Relaxed crystal structures

MnFe (R-3m), relaxed in r2SCAN:
{"group": "R-3m", "cell": {"a": 2.638, "c": 13.142}, "sites": [["Mn", "3a", 0, 0, 0], ["Fe", "3b", 0, 0, 0.5]]}

Mn3Fe (R-3m), relaxed in r2SCAN:
{"group": "R-3m", "cell": {"a": 2.629, "c": 25.636}, "sites": [["Fe", "3a", 0, 0, 0], ["Mn", "3b", 0, 0, 0.5], ["Mn", "6c", 0, 0, 0.2525]]}

MnFe (P4/nmm), relaxed in r2SCAN:
{"group": "P4/nmm", "origin": 2, "cell": {"a": 3.014, "c": 5.672}, "sites": [["Mn", "2c", 0.25, 0.25, 0.125], ["Fe", "2c", 0.25, 0.25, 0.6046]]}

MnFe (Imma), relaxed in r2SCAN:
{"group": "Imma", "cell": {"a": 3.441, "b": 3.987, "c": 7.612}, "sites": [["Mn", "4e", 0, 0.25, 0.1189], ["Fe", "4e", 0, 0.25, 0.6395]]}

Mn2Fe3 (Cmme), relaxed in r2SCAN:
{"group": "Cmme", "cell": {"a": 3.744, "b": 17.759, "c": 3.826}, "sites": [["Mn", "8m", 0, 0.145, 0.2438], ["Fe", "4g", 0, 0.25, 0.7207], ["Fe", "8m", 0, 0.0438, 0.7426]]}

MnFe (Pmmn), relaxed in r2SCAN:
{"group": "Pmmn", "origin": 2, "cell": {"a": 3.023, "b": 3.971, "c": 4.189}, "sites": [["Mn", "2a", 0.25, 0.25, 0.0199], ["Fe", "2b", 0.25, 0.75, 0.4942]]}

MnFe3 (Pm-3m), relaxed in r2SCAN:
{"group": "Pm-3m", "cell": {"a": 3.617}, "sites": [["Mn", "1a", 0, 0, 0], ["Fe", "3c", 0, 0.5, 0.5]]}
